Relaxed structures from a DFT study of these cases:
- a 2-atom In cluster on bare monoclinic HfO2(-111)
- a single In adatom on bare monoclinic HfO2(-111)
- a 3-atom In cluster on bare monoclinic HfO2(-111)
- a 4-atom In cluster on bare monoclinic HfO2(-111)
- a 5-atom In cluster on bare monoclinic HfO2(-111)
- a 6-atom In cluster on bare monoclinic HfO2(-111)

They can include metastable forms and reference structures, such as a clean host or a free molecule. Learned potentials proposed many of the starting structures, and made any amorphous part.

A slab (Hf36In3O72, net moment 1 μB), relaxed in rev-vdW-DF2 with the first 36 atoms held:
111
Lattice="11.8704 0 0 -4.9449 11.0328 0 0 0 27.3" pbc="T T F"
O 7.924 3.174 2
O 2.319 6.852 2
O -3.286 10.529 2
O 10.59 0.416 2.448
O 4.985 4.093 2.448
O -0.62 7.771 2.448
O 4.385 0.5 2.553
O -1.22 4.177 2.553
O 5.045 7.855 2.553
O 8.164 0.628 2.949
Hf 9.442 2.306 2.904
O 2.559 4.306 2.949
Hf 3.837 5.984 2.904
O -3.046 7.983 2.949
Hf -1.768 9.662 2.904
O 1.771 1.988 3.136
O 8.036 5.665 3.136
O 2.431 9.343 3.136
Hf 3.79 2.556 3.16
Hf -1.815 6.234 3.16
Hf 4.451 9.911 3.16
Hf 6.25 0.095 3.445
Hf 0.579 0.316 3.425
Hf 0.645 3.772 3.445
Hf 6.844 3.994 3.425
Hf 6.91 7.45 3.445
Hf 1.239 7.671 3.425
O 5.826 2.098 3.943
O 0.221 5.776 3.943
O 6.486 9.454 3.943
O -0.571 2.208 4.154
O 5.695 5.886 4.154
O 0.09 9.564 4.154
O 8.513 3.06 4.492
O 2.908 6.738 4.492
O -2.697 10.416 4.492
O 3.737 2.908 5.141
O -1.874 6.567 5.145
O 4.393 10.259 5.146
O 6.643 0.187 5.516
O 1.034 3.86 5.513
O 7.303 7.536 5.508
O 6.491 3.94 5.749
O 0.883 7.617 5.749
O 0.225 0.263 5.755
Hf -0.12 5.696 6.045
Hf 6.139 9.382 6.045
Hf 5.482 2.029 6.068
O 4.207 0.421 6.187
O -1.398 4.106 6.228
O 4.865 7.783 6.186
Hf -0.284 2.251 6.313
Hf 5.977 5.921 6.293
Hf 0.379 9.605 6.292
Hf 8.526 3.512 6.519
Hf 2.925 7.219 6.51
Hf -2.675 10.884 6.511
O 9.645 1.668 6.6
O 4.044 5.353 6.621
O -1.567 9.021 6.602
Hf 8.366 0.082 6.786
Hf 2.784 3.743 6.778
Hf -2.839 7.432 6.762
O 1.765 1.833 7.068
O 8.023 5.503 7.079
O 2.413 9.198 7.068
O 7.228 1.924 7.328
O 1.61 5.593 7.307
O -3.998 9.267 7.311
O 4.471 2.828 7.677
O -1.09 6.552 7.681
O 5.169 10.209 7.683
O -0.254 2.695 8.341
O 6.029 6.478 8.309
O 0.395 10.104 8.317
O 3.224 7.265 8.634
O -2.382 10.926 8.644
O 8.872 3.589 8.69
O 8.022 0.009 8.891
O 2.415 3.68 8.897
O -3.182 7.353 8.864
Hf 1.423 1.745 9.333
Hf 7.68 5.437 9.324
Hf 7.62 2.025 9.444
O 6.409 3.821 9.388
Hf 1.983 5.699 9.358
Hf 2.067 9.159 9.387
Hf -3.604 9.349 9.374
O 0.227 0.089 9.674
Hf 4.416 3.224 9.723
Hf -1.147 6.943 9.655
O 0.866 7.485 9.652
Hf 5.131 10.54 9.67
O 5.708 1.492 9.927
O 0.077 5.163 9.929
Hf 5.031 7.148 9.895
Hf -0.525 10.845 9.929
Hf -1.212 3.536 9.957
O 6.384 8.781 9.953
O 9.573 1.497 10.246
O 3.815 5.351 10.271
O -1.739 8.959 10.279
O 3.244 1.644 10.389
O -2.365 5.441 10.418
O 3.918 9.005 10.385
O 0.361 2.544 10.849
O 0.989 9.954 10.837
O 6.513 6.126 10.855
In 6.087 4.158 12.193
In 11.015 1.554 12.539
In 8.995 3.999 12.587

A slab (Hf36In3O72, net moment 1 μB), relaxed in PBEsol with the first 36 atoms held:
111
Lattice="11.8704 0 0 -4.9449 11.0328 0 0 0 27.3" pbc="T T F"
O 7.924 3.174 2
O 2.319 6.852 2
O -3.286 10.529 2
O 10.59 0.416 2.448
O 4.985 4.093 2.448
O -0.62 7.771 2.448
O 4.385 0.5 2.553
O -1.22 4.177 2.553
O 5.045 7.855 2.553
O 8.164 0.628 2.949
Hf 9.442 2.306 2.904
O 2.559 4.306 2.949
Hf 3.837 5.984 2.904
O -3.046 7.983 2.949
Hf -1.768 9.662 2.904
O 1.771 1.988 3.136
O 8.036 5.665 3.136
O 2.431 9.343 3.136
Hf 3.79 2.556 3.16
Hf -1.815 6.234 3.16
Hf 4.451 9.911 3.16
Hf 6.25 0.095 3.445
Hf 0.579 0.316 3.425
Hf 0.645 3.772 3.445
Hf 6.844 3.994 3.425
Hf 6.91 7.45 3.445
Hf 1.239 7.671 3.425
O 5.826 2.098 3.943
O 0.221 5.776 3.943
O 6.486 9.454 3.943
O -0.571 2.208 4.154
O 5.695 5.886 4.154
O 0.09 9.564 4.154
O 8.513 3.06 4.492
O 2.908 6.738 4.492
O -2.697 10.416 4.492
O 3.734 2.903 5.133
O -1.87 6.577 5.12
O 4.397 10.243 5.131
O 6.638 0.179 5.497
O 1.031 3.847 5.495
O 7.29 7.537 5.495
O 0.234 0.267 5.729
O 6.497 3.944 5.73
O 0.885 7.619 5.73
Hf 5.476 2.025 6.023
Hf -0.109 5.692 6.03
Hf 6.141 9.372 6.024
O 4.212 0.43 6.176
O -1.392 4.1 6.183
O 4.871 7.782 6.219
Hf -0.281 2.242 6.27
Hf 5.974 5.927 6.284
Hf 0.383 9.596 6.273
Hf 8.539 3.528 6.481
Hf 2.914 7.188 6.512
Hf -2.671 10.904 6.496
O 9.641 1.671 6.577
O 4.046 5.347 6.575
O -1.558 9.033 6.593
Hf 8.37 0.078 6.742
Hf -2.833 7.446 6.722
Hf 2.758 3.777 6.767
O 8.023 5.512 7.045
O 1.762 1.847 7.058
O 2.427 9.176 7.054
O 7.222 1.923 7.273
O 1.619 5.596 7.258
O -3.986 9.28 7.266
O 4.517 2.883 7.64
O -1.137 6.527 7.608
O 5.187 10.252 7.633
O -0.256 2.728 8.277
O 6.018 6.387 8.308
O 0.43 10.139 8.264
O 8.823 3.584 8.607
O -2.379 10.929 8.611
O 3.261 7.212 8.662
O 8.037 0.007 8.821
O -3.181 7.36 8.816
O 2.437 3.709 8.863
Hf 1.42 1.794 9.342
Hf 7.622 2.001 9.322
Hf 7.725 5.423 9.258
Hf 2.069 9.127 9.329
Hf -3.588 9.369 9.312
Hf 2.003 5.704 9.447
O 0.818 7.497 9.381
O 0.233 0.119 9.636
Hf 4.487 3.189 9.609
Hf -1.151 6.91 9.566
Hf 5.135 10.608 9.594
O 6.519 3.786 9.677
O 0.067 5.174 9.806
O 6.373 8.832 9.844
O 5.725 1.46 9.863
Hf -1.174 3.486 9.862
Hf 5.06 7.221 9.876
Hf -0.52 10.82 9.858
O 9.484 1.61 10.205
O 4.035 5.186 10.214
O -1.734 8.959 10.2
O 3.28 1.664 10.312
O -2.346 5.36 10.306
O 3.952 9.085 10.286
O 0.334 2.616 10.768
O 6.68 6.288 10.793
O 0.975 9.905 10.763
In 2.91 6.302 12.265
In 5.875 5.296 12.526
In 4.364 6.086 14.884

A slab (Hf36In3O72, net moment 1 μB), relaxed in rev-vdW-DF2 with the first 36 atoms held:
111
Lattice="11.8704 0 0 -4.9449 11.0328 0 0 0 27.3" pbc="T T F"
O 7.924 3.174 2
O 2.319 6.852 2
O -3.286 10.529 2
O 10.59 0.416 2.448
O 4.985 4.093 2.448
O -0.62 7.771 2.448
O 4.385 0.5 2.553
O -1.22 4.177 2.553
O 5.045 7.855 2.553
O 8.164 0.628 2.949
Hf 9.442 2.306 2.904
O 2.559 4.306 2.949
Hf 3.837 5.984 2.904
O -3.046 7.983 2.949
Hf -1.768 9.662 2.904
O 1.771 1.988 3.136
O 8.036 5.665 3.136
O 2.431 9.343 3.136
Hf 3.79 2.556 3.16
Hf -1.815 6.234 3.16
Hf 4.451 9.911 3.16
Hf 6.25 0.095 3.445
Hf 0.579 0.316 3.425
Hf 0.645 3.772 3.445
Hf 6.844 3.994 3.425
Hf 6.91 7.45 3.445
Hf 1.239 7.671 3.425
O 5.826 2.098 3.943
O 0.221 5.776 3.943
O 6.486 9.454 3.943
O -0.571 2.208 4.154
O 5.695 5.886 4.154
O 0.09 9.564 4.154
O 8.513 3.06 4.492
O 2.908 6.738 4.492
O -2.697 10.416 4.492
O 3.73 2.904 5.149
O -1.874 6.579 5.135
O 4.393 10.245 5.146
O 6.644 0.181 5.511
O 1.036 3.85 5.51
O 7.295 7.538 5.509
O 0.229 0.266 5.749
O 6.493 3.942 5.749
O 0.88 7.619 5.75
Hf 5.477 2.029 6.044
Hf 6.141 9.376 6.046
Hf -0.109 5.696 6.052
O 4.208 0.429 6.195
O -1.395 4.099 6.2
O 4.868 7.782 6.24
Hf -0.281 2.244 6.296
Hf 5.974 5.927 6.309
Hf 0.382 9.598 6.299
Hf 8.536 3.524 6.503
Hf 2.911 7.185 6.533
Hf -2.675 10.898 6.519
O 9.64 1.667 6.598
O 4.043 5.343 6.597
O -1.56 9.027 6.617
Hf 8.369 0.07 6.77
Hf 2.756 3.769 6.795
Hf -2.836 7.436 6.751
O 1.762 1.844 7.089
O 8.022 5.51 7.074
O 2.427 9.175 7.081
O 7.214 1.918 7.314
O 1.612 5.592 7.298
O -3.994 9.275 7.307
O 4.521 2.875 7.682
O -1.138 6.514 7.652
O 5.191 10.245 7.678
O -0.27 2.716 8.326
O 6.01 6.377 8.348
O 0.42 10.136 8.31
O 8.828 3.58 8.644
O -2.374 10.925 8.65
O 3.263 7.212 8.701
O 8.038 0.001 8.867
O 2.434 3.703 8.909
O -3.182 7.356 8.863
Hf 7.717 5.423 9.316
Hf 1.417 1.794 9.4
Hf 7.617 1.997 9.376
O 0.812 7.498 9.424
Hf 2.067 9.128 9.38
Hf -3.593 9.365 9.367
Hf 2.002 5.702 9.503
Hf -1.156 6.904 9.625
O 0.229 0.117 9.701
Hf 4.482 3.188 9.664
O 6.513 3.783 9.729
Hf 5.131 10.601 9.654
O 5.722 1.453 9.923
Hf -1.185 3.48 9.929
O 0.064 5.166 9.859
Hf 5.053 7.206 9.94
O 6.368 8.822 9.899
Hf -0.528 10.814 9.925
O 9.475 1.605 10.282
O 4.024 5.184 10.287
O -1.742 8.956 10.277
O 3.271 1.659 10.393
O -2.356 5.351 10.385
O 3.943 9.075 10.366
O 0.339 2.618 10.841
O 0.977 9.894 10.834
O 6.67 6.275 10.862
In 2.865 6.349 12.369
In 5.901 5.308 12.682
In 4.364 6.275 15.049

A slab (Hf36In4O72), relaxed in r2SCAN+rVV10 with the first 36 atoms held:
112
Lattice="11.8704 0 0 -4.9449 11.0328 0 0 0 27.3" pbc="T T F"
O 7.924 3.174 2
O 2.319 6.852 2
O -3.286 10.529 2
O 10.59 0.416 2.448
O 4.985 4.093 2.448
O -0.62 7.771 2.448
O 4.385 0.5 2.553
O -1.22 4.177 2.553
O 5.045 7.855 2.553
O 8.164 0.628 2.949
Hf 9.442 2.306 2.904
O 2.559 4.306 2.949
Hf 3.837 5.984 2.904
O -3.046 7.983 2.949
Hf -1.768 9.662 2.904
O 1.771 1.988 3.136
O 8.036 5.665 3.136
O 2.431 9.343 3.136
Hf 3.79 2.556 3.16
Hf -1.815 6.234 3.16
Hf 4.451 9.911 3.16
Hf 6.25 0.095 3.445
Hf 0.579 0.316 3.425
Hf 0.645 3.772 3.445
Hf 6.844 3.994 3.425
Hf 6.91 7.45 3.445
Hf 1.239 7.671 3.425
O 5.826 2.098 3.943
O 0.221 5.776 3.943
O 6.486 9.454 3.943
O -0.571 2.208 4.154
O 5.695 5.886 4.154
O 0.09 9.564 4.154
O 8.513 3.06 4.492
O 2.908 6.738 4.492
O -2.697 10.416 4.492
O 3.73 2.9 5.139
O -1.865 6.579 5.125
O 4.4 10.25 5.13
O 6.637 0.185 5.496
O 1.037 3.843 5.504
O 7.297 7.541 5.5
O 0.233 0.27 5.732
O 6.492 3.946 5.737
O 0.88 7.62 5.734
Hf 5.476 2.035 6.03
Hf -0.104 5.697 6.04
Hf 6.144 9.377 6.032
O 4.211 0.427 6.187
O -1.388 4.1 6.183
O 4.873 7.786 6.208
Hf -0.283 2.249 6.28
Hf 5.974 5.935 6.305
Hf 0.37 9.6 6.266
Hf 8.539 3.536 6.485
Hf 2.924 7.184 6.5
Hf -2.67 10.893 6.497
O 9.641 1.677 6.572
O 4.042 5.351 6.574
O -1.563 9.028 6.59
Hf 8.375 0.092 6.726
Hf -2.837 7.433 6.729
Hf 2.762 3.778 6.779
O 8.034 5.516 7.041
O 2.423 9.192 7.023
O 1.76 1.837 7.075
O 7.215 1.929 7.279
O 1.626 5.601 7.266
O -3.994 9.288 7.282
O -1.139 6.511 7.623
O 5.183 10.254 7.636
O 4.513 2.872 7.653
O -0.273 2.727 8.301
O 6.023 6.392 8.31
O 0.425 10.118 8.28
O 8.826 3.566 8.606
O 3.26 7.302 8.64
O -2.361 10.909 8.622
O 8.045 0.007 8.809
O -3.177 7.375 8.828
O 2.412 3.686 8.871
Hf 2.104 9.101 9.224
Hf 1.447 1.791 9.322
Hf 7.613 1.996 9.332
Hf 7.671 5.443 9.283
Hf -3.607 9.365 9.332
O 0.811 7.498 9.352
Hf 2.022 5.728 9.462
O 0.234 0.141 9.637
Hf 4.484 3.18 9.627
Hf -1.155 6.911 9.581
Hf 5.143 10.623 9.599
O 6.517 3.764 9.701
O 5.731 1.419 9.87
Hf -1.228 3.49 9.87
O 0.079 5.172 9.884
O 4.1 5.208 9.94
Hf 5.026 7.202 9.948
O 6.345 8.86 9.85
Hf -0.518 10.791 9.88
O 9.49 1.62 10.222
O -1.725 8.959 10.231
O 3.278 1.62 10.322
O -2.357 5.352 10.274
O 3.914 9.148 10.37
O 0.378 2.65 10.793
O 6.678 6.318 10.801
O 1.039 9.839 10.788
In 3.357 5.731 12.18
In 0.656 4.331 12.49
In 2.418 8.768 12.501
In 6.36 5.439 12.87

A slab (Hf36In4O72), relaxed in r2SCAN+rVV10 with the first 36 atoms held:
112
Lattice="11.8704 0 0 -4.9449 11.0328 0 0 0 27.3" pbc="T T F"
O 7.924 3.174 2
O 2.319 6.852 2
O -3.286 10.529 2
O 10.59 0.416 2.448
O 4.985 4.093 2.448
O -0.62 7.771 2.448
O 4.385 0.5 2.553
O -1.22 4.177 2.553
O 5.045 7.855 2.553
O 8.164 0.628 2.949
Hf 9.442 2.306 2.904
O 2.559 4.306 2.949
Hf 3.837 5.984 2.904
O -3.046 7.983 2.949
Hf -1.768 9.662 2.904
O 1.771 1.988 3.136
O 8.036 5.665 3.136
O 2.431 9.343 3.136
Hf 3.79 2.556 3.16
Hf -1.815 6.234 3.16
Hf 4.451 9.911 3.16
Hf 6.25 0.095 3.445
Hf 0.579 0.316 3.425
Hf 0.645 3.772 3.445
Hf 6.844 3.994 3.425
Hf 6.91 7.45 3.445
Hf 1.239 7.671 3.425
O 5.826 2.098 3.943
O 0.221 5.776 3.943
O 6.486 9.454 3.943
O -0.571 2.208 4.154
O 5.695 5.886 4.154
O 0.09 9.564 4.154
O 8.513 3.06 4.492
O 2.908 6.738 4.492
O -2.697 10.416 4.492
O 3.738 2.906 5.125
O -1.869 6.561 5.134
O 4.395 10.263 5.135
O 6.639 0.172 5.503
O 1.029 3.861 5.5
O 7.3 7.53 5.498
O 0.23 0.268 5.735
O 6.492 3.946 5.729
O 0.89 7.621 5.729
Hf -0.121 5.697 6.033
Hf 6.137 9.388 6.029
Hf 5.493 2.028 6.052
O 4.219 0.421 6.192
O -1.392 4.106 6.229
O 4.871 7.786 6.172
Hf -0.286 2.252 6.295
Hf 5.975 5.92 6.272
Hf 0.378 9.601 6.272
Hf 8.528 3.5 6.502
Hf 2.933 7.226 6.49
Hf -2.667 10.889 6.485
O 9.652 1.672 6.578
O 4.043 5.363 6.598
O -1.574 9.027 6.56
Hf 2.779 3.755 6.74
Hf -2.834 7.442 6.73
Hf 8.362 0.097 6.77
O 1.769 1.839 7.042
O 8.035 5.499 7.054
O 2.421 9.204 7.057
O 7.237 1.927 7.269
O 1.615 5.606 7.281
O -3.994 9.279 7.275
O 4.458 2.851 7.619
O -1.078 6.582 7.643
O 5.167 10.223 7.645
O -0.232 2.708 8.308
O 6.046 6.489 8.269
O 0.376 10.03 8.29
O 3.228 7.259 8.606
O -2.387 10.926 8.605
O 8.862 3.573 8.679
O -3.177 7.361 8.815
O 8.02 0.024 8.87
O 2.432 3.687 8.856
Hf 7.7 5.436 9.247
Hf 1.435 1.751 9.28
O 6.414 3.842 9.276
Hf 1.999 5.7 9.325
Hf 2.063 9.167 9.35
Hf -3.602 9.351 9.328
Hf 7.623 2.039 9.465
O 0.243 0.092 9.634
Hf 4.449 3.219 9.627
Hf -1.133 6.947 9.608
Hf 5.14 10.543 9.617
O 5.672 1.473 9.702
O 0.891 7.482 9.662
Hf 5.035 7.163 9.83
Hf -1.202 3.549 9.901
O 0.091 5.165 9.854
O 6.388 8.781 9.882
Hf -0.54 10.848 9.859
O 9.646 1.492 10.127
O 3.859 5.341 10.21
O -1.736 8.961 10.217
O 3.256 1.652 10.317
O -2.35 5.441 10.314
O 3.926 9.007 10.32
O 0.372 2.564 10.8
O 6.533 6.145 10.801
O 0.997 10.016 10.785
In 6.15 4.438 12.192
In 11.094 1.475 12.367
In 8.905 3.569 12.52
In 6.585 1.723 12.816

A slab (Hf36In4O72), relaxed in r2SCAN+rVV10 with the first 36 atoms held:
112
Lattice="11.8704 0 0 -4.9449 11.0328 0 0 0 27.3" pbc="T T F"
O 7.924 3.174 2
O 2.319 6.852 2
O -3.286 10.529 2
O 10.59 0.416 2.448
O 4.985 4.093 2.448
O -0.62 7.771 2.448
O 4.385 0.5 2.553
O -1.22 4.177 2.553
O 5.045 7.855 2.553
O 8.164 0.628 2.949
Hf 9.442 2.306 2.904
O 2.559 4.306 2.949
Hf 3.837 5.984 2.904
O -3.046 7.983 2.949
Hf -1.768 9.662 2.904
O 1.771 1.988 3.136
O 8.036 5.665 3.136
O 2.431 9.343 3.136
Hf 3.79 2.556 3.16
Hf -1.815 6.234 3.16
Hf 4.451 9.911 3.16
Hf 6.25 0.095 3.445
Hf 0.579 0.316 3.425
Hf 0.645 3.772 3.445
Hf 6.844 3.994 3.425
Hf 6.91 7.45 3.445
Hf 1.239 7.671 3.425
O 5.826 2.098 3.943
O 0.221 5.776 3.943
O 6.486 9.454 3.943
O -0.571 2.208 4.154
O 5.695 5.886 4.154
O 0.09 9.564 4.154
O 8.513 3.06 4.492
O 2.908 6.738 4.492
O -2.697 10.416 4.492
O 3.731 2.904 5.134
O -1.869 6.569 5.127
O 4.399 10.249 5.133
O 6.639 0.181 5.5
O 1.034 3.845 5.501
O 7.297 7.537 5.496
O 0.231 0.265 5.729
O 6.492 3.944 5.739
O 0.884 7.62 5.736
Hf 5.474 2.033 6.038
Hf -0.104 5.698 6.038
Hf 6.141 9.377 6.033
O 4.215 0.425 6.188
O -1.384 4.101 6.218
O 4.869 7.788 6.205
Hf -0.291 2.241 6.269
Hf 5.978 5.931 6.287
Hf 0.38 9.599 6.278
Hf 8.537 3.524 6.487
Hf 2.923 7.2 6.514
Hf -2.665 10.886 6.483
O 9.635 1.67 6.556
O 4.05 5.356 6.586
O -1.568 9.032 6.577
Hf 8.368 0.076 6.744
Hf -2.834 7.436 6.73
Hf 2.773 3.777 6.77
O 8.038 5.507 7.042
O 2.425 9.193 7.043
O 1.757 1.837 7.053
O 7.217 1.925 7.288
O 1.624 5.598 7.27
O -3.989 9.281 7.278
O 4.49 2.857 7.641
O -1.109 6.561 7.62
O 5.186 10.252 7.645
O -0.284 2.65 8.304
O 6.063 6.464 8.279
O 0.406 10.081 8.289
O 8.841 3.566 8.615
O -2.384 10.942 8.609
O 3.211 7.274 8.658
O 8.033 0.01 8.831
O -3.167 7.359 8.829
O 2.399 3.663 8.868
Hf 1.446 1.74 9.255
Hf 7.602 1.998 9.345
Hf 7.697 5.444 9.275
Hf 2.077 9.126 9.339
Hf -3.596 9.363 9.328
Hf 1.993 5.695 9.435
O 0.831 7.471 9.541
Hf 4.471 3.213 9.644
O 6.501 3.786 9.601
Hf -1.149 6.891 9.589
Hf 5.136 10.605 9.613
O 0.236 0.123 9.663
O 0.039 5.119 9.711
O 5.695 1.456 9.846
Hf -1.218 3.475 9.851
O 4.096 5.247 9.88
Hf 5.056 7.213 9.877
O 6.382 8.839 9.855
Hf -0.521 10.792 9.899
O 9.486 1.611 10.23
O -1.739 8.965 10.217
O -2.353 5.343 10.316
O 3.955 9.089 10.296
O 3.223 1.634 10.376
O 0.382 2.626 10.804
O 6.634 6.255 10.788
O 0.994 9.924 10.782
In 3.382 5.586 12.145
In 1.683 3.208 12.503
In 6.267 5.019 12.671
In 4.569 2.336 12.933

A slab (Hf36In4O72), relaxed in r2SCAN+rVV10 with the first 36 atoms held:
112
Lattice="11.8704 0 0 -4.9449 11.0328 0 0 0 27.3" pbc="T T F"
O 7.924 3.174 2
O 2.319 6.852 2
O -3.286 10.529 2
O 10.59 0.416 2.448
O 4.985 4.093 2.448
O -0.62 7.771 2.448
O 4.385 0.5 2.553
O -1.22 4.177 2.553
O 5.045 7.855 2.553
O 8.164 0.628 2.949
Hf 9.442 2.306 2.904
O 2.559 4.306 2.949
Hf 3.837 5.984 2.904
O -3.046 7.983 2.949
Hf -1.768 9.662 2.904
O 1.771 1.988 3.136
O 8.036 5.665 3.136
O 2.431 9.343 3.136
Hf 3.79 2.556 3.16
Hf -1.815 6.234 3.16
Hf 4.451 9.911 3.16
Hf 6.25 0.095 3.445
Hf 0.579 0.316 3.425
Hf 0.645 3.772 3.445
Hf 6.844 3.994 3.425
Hf 6.91 7.45 3.445
Hf 1.239 7.671 3.425
O 5.826 2.098 3.943
O 0.221 5.776 3.943
O 6.486 9.454 3.943
O -0.571 2.208 4.154
O 5.695 5.886 4.154
O 0.09 9.564 4.154
O 8.513 3.06 4.492
O 2.908 6.738 4.492
O -2.697 10.416 4.492
O 3.73 2.901 5.138
O -1.868 6.572 5.127
O 4.398 10.247 5.133
O 6.639 0.18 5.5
O 1.035 3.843 5.501
O 7.295 7.537 5.498
O 0.233 0.269 5.729
O 6.492 3.945 5.734
O 0.883 7.62 5.736
Hf 5.476 2.033 6.032
Hf -0.105 5.697 6.039
Hf 6.142 9.377 6.032
O 4.215 0.428 6.192
O -1.386 4.101 6.201
O 4.87 7.787 6.216
Hf -0.287 2.243 6.275
Hf 5.971 5.932 6.291
Hf 0.38 9.598 6.278
Hf 8.539 3.525 6.478
Hf 2.919 7.193 6.515
Hf -2.668 10.893 6.492
O 9.636 1.673 6.565
O 4.042 5.354 6.578
O -1.565 9.032 6.582
Hf 8.369 0.074 6.741
Hf -2.833 7.439 6.727
Hf 2.764 3.777 6.774
O 8.031 5.511 7.041
O 2.429 9.187 7.049
O 1.76 1.841 7.07
O 7.217 1.927 7.28
O 1.617 5.596 7.267
O -3.991 9.283 7.275
O 4.512 2.88 7.647
O -1.119 6.542 7.625
O 5.193 10.262 7.639
O -0.279 2.685 8.302
O 6.034 6.415 8.299
O 0.415 10.095 8.281
O 8.829 3.572 8.601
O -2.388 10.925 8.611
O 3.235 7.25 8.666
O 8.042 0.01 8.827
O -3.175 7.362 8.822
O 2.413 3.681 8.873
Hf 1.446 1.769 9.312
Hf 7.61 1.997 9.333
Hf 7.697 5.437 9.256
Hf 2.07 9.129 9.343
Hf -3.6 9.364 9.326
Hf 2.011 5.698 9.458
O 0.828 7.48 9.485
Hf 4.485 3.179 9.63
Hf -1.15 6.905 9.589
Hf 5.139 10.604 9.605
O 0.236 0.128 9.675
O 6.526 3.78 9.688
O 5.718 1.446 9.834
Hf -1.234 3.478 9.848
O 0.055 5.143 9.815
O 6.367 8.835 9.831
Hf 5.032 7.215 9.893
Hf -0.525 10.806 9.881
O 4.109 5.206 9.979
O 9.486 1.623 10.223
O -1.738 8.957 10.215
O 3.263 1.635 10.327
O -2.364 5.348 10.295
O 3.952 9.092 10.294
O 0.369 2.645 10.8
O 6.672 6.303 10.795
O 0.983 9.922 10.779
In 3.216 5.655 12.202
In 0.667 4.111 12.566
In 6.202 5.222 12.608
In 4.385 4.914 14.829

A slab (Hf36In4O72), relaxed in r2SCAN+rVV10 with the first 36 atoms held:
112
Lattice="11.8704 0 0 -4.9449 11.0328 0 0 0 27.3" pbc="T T F"
O 7.924 3.174 2
O 2.319 6.852 2
O -3.286 10.529 2
O 10.59 0.416 2.448
O 4.985 4.093 2.448
O -0.62 7.771 2.448
O 4.385 0.5 2.553
O -1.22 4.177 2.553
O 5.045 7.855 2.553
O 8.164 0.628 2.949
Hf 9.442 2.306 2.904
O 2.559 4.306 2.949
Hf 3.837 5.984 2.904
O -3.046 7.983 2.949
Hf -1.768 9.662 2.904
O 1.771 1.988 3.136
O 8.036 5.665 3.136
O 2.431 9.343 3.136
Hf 3.79 2.556 3.16
Hf -1.815 6.234 3.16
Hf 4.451 9.911 3.16
Hf 6.25 0.095 3.445
Hf 0.579 0.316 3.425
Hf 0.645 3.772 3.445
Hf 6.844 3.994 3.425
Hf 6.91 7.45 3.445
Hf 1.239 7.671 3.425
O 5.826 2.098 3.943
O 0.221 5.776 3.943
O 6.486 9.454 3.943
O -0.571 2.208 4.154
O 5.695 5.886 4.154
O 0.09 9.564 4.154
O 8.513 3.06 4.492
O 2.908 6.738 4.492
O -2.697 10.416 4.492
O 3.732 2.901 5.137
O -1.871 6.571 5.125
O 4.396 10.242 5.135
O 6.639 0.18 5.502
O 1.032 3.84 5.498
O 7.295 7.537 5.498
O 0.231 0.265 5.728
O 6.494 3.944 5.737
O 0.883 7.623 5.732
Hf 5.476 2.034 6.036
Hf -0.104 5.698 6.038
Hf 6.14 9.376 6.034
O 4.216 0.428 6.195
O -1.385 4.1 6.212
O 4.871 7.785 6.221
Hf -0.291 2.24 6.267
Hf 5.976 5.931 6.293
Hf 0.381 9.598 6.28
Hf 8.54 3.522 6.484
Hf 2.918 7.191 6.516
Hf -2.666 10.887 6.485
O 9.633 1.669 6.556
O 4.049 5.353 6.577
O -1.568 9.036 6.577
Hf 8.368 0.073 6.745
Hf -2.833 7.439 6.728
Hf 2.767 3.784 6.768
O 8.037 5.508 7.044
O 1.758 1.84 7.051
O 2.426 9.185 7.054
O 7.216 1.925 7.288
O 1.623 5.597 7.25
O -3.989 9.283 7.278
O -1.116 6.562 7.614
O 5.189 10.26 7.642
O 4.505 2.876 7.65
O -0.29 2.645 8.3
O 6.043 6.415 8.298
O 0.406 10.078 8.29
O 8.835 3.566 8.614
O -2.386 10.944 8.615
O 3.224 7.245 8.668
O 8.034 0.005 8.832
O -3.173 7.355 8.827
O 2.411 3.672 8.863
Hf 1.438 1.75 9.254
Hf 7.607 1.995 9.343
Hf 7.707 5.431 9.266
Hf 2.072 9.117 9.343
Hf -3.602 9.361 9.329
Hf 1.999 5.69 9.469
O 0.826 7.473 9.517
Hf 4.475 3.191 9.637
Hf -1.149 6.89 9.583
Hf 5.134 10.599 9.611
O 0.234 0.118 9.668
O 6.519 3.777 9.678
O 0.038 5.125 9.709
O 5.693 1.449 9.839
O 6.37 8.829 9.839
Hf -1.2 3.475 9.861
Hf 5.034 7.201 9.89
Hf -0.52 10.794 9.895
O 4.119 5.213 9.963
O 9.482 1.609 10.232
O -1.742 8.962 10.214
O -2.353 5.341 10.322
O 3.951 9.081 10.295
O 3.216 1.654 10.391
O 0.388 2.632 10.791
O 6.672 6.293 10.795
O 0.987 9.922 10.784
In 3.103 5.552 12.204
In 1.817 2.499 12.618
In 6.123 5.179 12.569
In 4.371 4.908 14.79
